Relaxed structures from a DFT study of AlHCp adsorbed on Al-terminated γ-TiAl(110)

They can include metastable forms and reference structures, such as a clean host or a free molecule. Learned potentials proposed many of the starting structures, and made any amorphous part.

A slab (Al49C5H6Ti36), relaxed in rev-vdW-DF2 with the first 48 atoms held:
96
Lattice="12.1905 0 0 -4.0635 11.2331 0 0 0 27.5" pbc="T T F"
Al 0 1.404 6
Al 4.064 1.404 6
Al 8.127 1.404 6
Al 0 4.212 6
Al 4.064 4.212 6
Al 8.127 4.212 6
Al 0 7.021 6
Al 4.064 7.021 6
Al 8.127 7.021 6
Al 0 9.829 6
Al 4.064 9.829 6
Al 8.127 9.829 6
Ti 2.032 0 7.404
Ti 6.095 0 7.404
Ti 10.159 0 7.404
Ti 2.032 2.808 7.404
Ti 6.095 2.808 7.404
Ti 10.159 2.808 7.404
Ti -2.032 5.617 7.404
Ti 2.032 5.617 7.404
Ti 6.095 5.617 7.404
Ti -2.032 8.425 7.404
Ti 2.032 8.425 7.404
Ti 6.095 8.425 7.404
Al 0 1.404 8.808
Al 4.064 1.404 8.808
Al 8.127 1.404 8.808
Al 0 4.212 8.808
Al 4.064 4.212 8.808
Al 8.127 4.212 8.808
Al 0 7.021 8.808
Al 4.064 7.021 8.808
Al 8.127 7.021 8.808
Al 0 9.829 8.808
Al 4.064 9.829 8.808
Al 8.127 9.829 8.808
Ti 2.032 0 10.212
Ti 6.095 0 10.212
Ti 10.159 0 10.212
Ti 2.032 2.808 10.212
Ti 6.095 2.808 10.212
Ti 10.159 2.808 10.212
Ti -2.032 5.617 10.212
Ti 2.032 5.617 10.212
Ti 6.095 5.617 10.212
Ti -2.032 8.425 10.212
Ti 2.032 8.425 10.212
Ti 6.095 8.425 10.212
Al 0.002 1.411 11.63
Al 4.059 1.416 11.624
Al -0.003 4.209 11.642
Al 4.062 4.221 11.63
Al 8.127 4.202 11.638
Al -0.001 7.016 11.636
Al 4.063 7.033 11.634
Al 8.13 7.015 11.635
Al -0.006 9.821 11.623
Al 4.072 9.843 11.646
Al 8.136 9.824 11.626
Al 8.126 1.394 11.658
Ti 2.051 0.001 13.01
Ti 6.021 0.008 13.049
Ti 2.037 2.821 13.045
Ti 2.042 5.632 13.044
Ti 6.08 5.63 13.037
Ti -2.031 8.413 13.041
Ti 6.123 8.436 13.035
Ti 6.074 2.811 13.059
Ti 10.167 2.779 13.082
Ti 10.155 5.593 13.05
Ti 2.018 8.445 13.055
Ti 6.173 11.231 13.074
Al 4.033 9.859 14.336
Al 0.102 1.415 14.408
Al 4.041 1.414 14.372
Al 0.014 4.214 14.369
Al 4.058 4.228 14.363
Al 8.108 4.223 14.352
Al -0.006 7.017 14.357
Al 8.133 7.021 14.353
Al 4.066 7.053 14.36
Al -0.03 9.827 14.363
Al 8.183 9.823 14.415
Al 7.952 1.442 14.504
Al 10.003 0.342 15.61
H 8.602 1.315 16.148
H -2.585 9.79 16.891
H 1.479 1.246 17.056
C -3.46 10.411 17.076
C 0.608 0.604 17.174
H 7.108 8.913 17.342
C 7.435 9.951 17.325
C 11.504 1.029 17.49
C 6.583 11.089 17.555
H 11.19 2.052 17.694
H 5.638 11.051 18.1

A slab (Al49C5H6Ti36), relaxed in rev-vdW-DF2 with the first 48 atoms held:
96
Lattice="12.1905 0 0 -4.0635 11.2331 0 0 0 27.5" pbc="T T F"
Al 0 1.404 6
Al 4.064 1.404 6
Al 8.127 1.404 6
Al 0 4.212 6
Al 4.064 4.212 6
Al 8.127 4.212 6
Al 0 7.021 6
Al 4.064 7.021 6
Al 8.127 7.021 6
Al 0 9.829 6
Al 4.064 9.829 6
Al 8.127 9.829 6
Ti 2.032 0 7.404
Ti 6.095 0 7.404
Ti 10.159 0 7.404
Ti 2.032 2.808 7.404
Ti 6.095 2.808 7.404
Ti 10.159 2.808 7.404
Ti -2.032 5.617 7.404
Ti 2.032 5.617 7.404
Ti 6.095 5.617 7.404
Ti -2.032 8.425 7.404
Ti 2.032 8.425 7.404
Ti 6.095 8.425 7.404
Al 0 1.404 8.808
Al 4.064 1.404 8.808
Al 8.127 1.404 8.808
Al 0 4.212 8.808
Al 4.064 4.212 8.808
Al 8.127 4.212 8.808
Al 0 7.021 8.808
Al 4.064 7.021 8.808
Al 8.127 7.021 8.808
Al 0 9.829 8.808
Al 4.064 9.829 8.808
Al 8.127 9.829 8.808
Ti 2.032 0 10.212
Ti 6.095 0 10.212
Ti 10.159 0 10.212
Ti 2.032 2.808 10.212
Ti 6.095 2.808 10.212
Ti 10.159 2.808 10.212
Ti -2.032 5.617 10.212
Ti 2.032 5.617 10.212
Ti 6.095 5.617 10.212
Ti -2.032 8.425 10.212
Ti 2.032 8.425 10.212
Ti 6.095 8.425 10.212
Al 0 1.415 11.628
Al 4.063 1.403 11.637
Al 8.129 1.402 11.647
Al 0.004 4.22 11.633
Al 4.066 4.208 11.64
Al 8.123 4.208 11.637
Al 0.002 7.027 11.636
Al 4.066 7.023 11.638
Al 8.123 7.014 11.634
Al -0.003 9.832 11.635
Al 4.063 9.834 11.636
Al 8.125 9.823 11.624
Ti 1.991 0.003 13.032
Ti 10.204 0.006 13.039
Ti 2.027 2.815 13.05
Ti -2.023 5.621 13.04
Ti 2.034 5.632 13.049
Ti -2.053 8.424 13.041
Ti 2.03 8.439 13.043
Ti 6.106 8.427 13.049
Ti 6.09 0.003 13.076
Ti 6.087 2.783 13.075
Ti 10.173 2.821 13.057
Ti 6.089 5.603 13.051
Al -0.051 9.833 14.341
Al 4.104 9.845 14.342
Al -0.002 1.417 14.374
Al 3.987 1.403 14.362
Al 0.004 4.226 14.365
Al 4.054 4.212 14.379
Al 8.138 4.226 14.354
Al -0.005 7.037 14.362
Al 4.069 7.037 14.367
Al 8.124 7.014 14.359
Al 8.125 9.826 14.367
Al 8.307 1.438 14.506
Al 6.267 0.395 15.713
H 7.712 1.328 16.131
H 1.554 9.6 17.327
H 4.194 0.678 17.44
C 5.263 0.594 17.638
C 1.96 10.576 17.596
C 3.177 10.813 18.286
C 6.056 1.533 18.352
H 3.981 10.089 18.4
H 5.788 2.574 18.522
C 7.249 0.909 18.744
H 8.078 1.394 19.256

A slab (Al49C5H6Ti36), relaxed in rev-vdW-DF2 with the first 48 atoms held:
96
Lattice="12.1905 0 0 -4.0635 11.2331 0 0 0 27.5" pbc="T T F"
Al 0 1.404 6
Al 4.064 1.404 6
Al 8.127 1.404 6
Al 0 4.212 6
Al 4.064 4.212 6
Al 8.127 4.212 6
Al 0 7.021 6
Al 4.064 7.021 6
Al 8.127 7.021 6
Al 0 9.829 6
Al 4.064 9.829 6
Al 8.127 9.829 6
Ti 2.032 0 7.404
Ti 6.095 0 7.404
Ti 10.159 0 7.404
Ti 2.032 2.808 7.404
Ti 6.095 2.808 7.404
Ti 10.159 2.808 7.404
Ti -2.032 5.617 7.404
Ti 2.032 5.617 7.404
Ti 6.095 5.617 7.404
Ti -2.032 8.425 7.404
Ti 2.032 8.425 7.404
Ti 6.095 8.425 7.404
Al 0 1.404 8.808
Al 4.064 1.404 8.808
Al 8.127 1.404 8.808
Al 0 4.212 8.808
Al 4.064 4.212 8.808
Al 8.127 4.212 8.808
Al 0 7.021 8.808
Al 4.064 7.021 8.808
Al 8.127 7.021 8.808
Al 0 9.829 8.808
Al 4.064 9.829 8.808
Al 8.127 9.829 8.808
Ti 2.032 0 10.212
Ti 6.095 0 10.212
Ti 10.159 0 10.212
Ti 2.032 2.808 10.212
Ti 6.095 2.808 10.212
Ti 10.159 2.808 10.212
Ti -2.032 5.617 10.212
Ti 2.032 5.617 10.212
Ti 6.095 5.617 10.212
Ti -2.032 8.425 10.212
Ti 2.032 8.425 10.212
Ti 6.095 8.425 10.212
Al -0.006 1.405 11.64
Al 4.059 1.398 11.632
Al 8.133 1.414 11.639
Al 0.001 4.206 11.63
Al 4.059 4.2 11.624
Al 0.007 7.025 11.628
Al 4.061 7.027 11.622
Al 8.133 7.009 11.645
Al 0 9.827 11.634
Al 4.067 9.835 11.634
Al 8.123 9.822 11.637
Al 8.128 4.222 11.657
Ti 6.091 0.001 13.038
Ti 2.028 2.796 13.045
Ti 2.054 5.614 13.012
Ti 6.024 5.607 13.047
Ti -2.015 8.414 13.038
Ti 2.04 8.43 13.041
Ti -2.038 11.218 13.045
Ti 10.16 0.008 13.05
Ti 6.078 2.805 13.062
Ti 10.174 2.836 13.079
Ti -1.961 5.62 13.073
Ti 6.082 8.411 13.053
Al 8.091 6.996 14.337
Al 0.007 1.397 14.373
Al 4.053 1.393 14.36
Al 8.12 1.393 14.351
Al 0.099 4.201 14.412
Al 4.04 4.2 14.372
Al 0.054 7.024 14.405
Al 4.041 7.021 14.364
Al 0.008 9.822 14.354
Al 4.06 9.83 14.357
Al 8.123 9.805 14.362
Al 7.956 4.177 14.503
Al 10.003 5.286 15.61
H 8.6 4.31 16.147
H 1.558 6.87 16.902
H 1.373 4.187 17.071
C 0.644 6.311 17.094
C 0.548 4.888 17.18
C -0.618 6.86 17.334
H -0.871 7.918 17.356
C -0.777 4.554 17.491
C -1.549 5.784 17.557
H -1.163 3.555 17.691
H 9.692 5.885 18.086
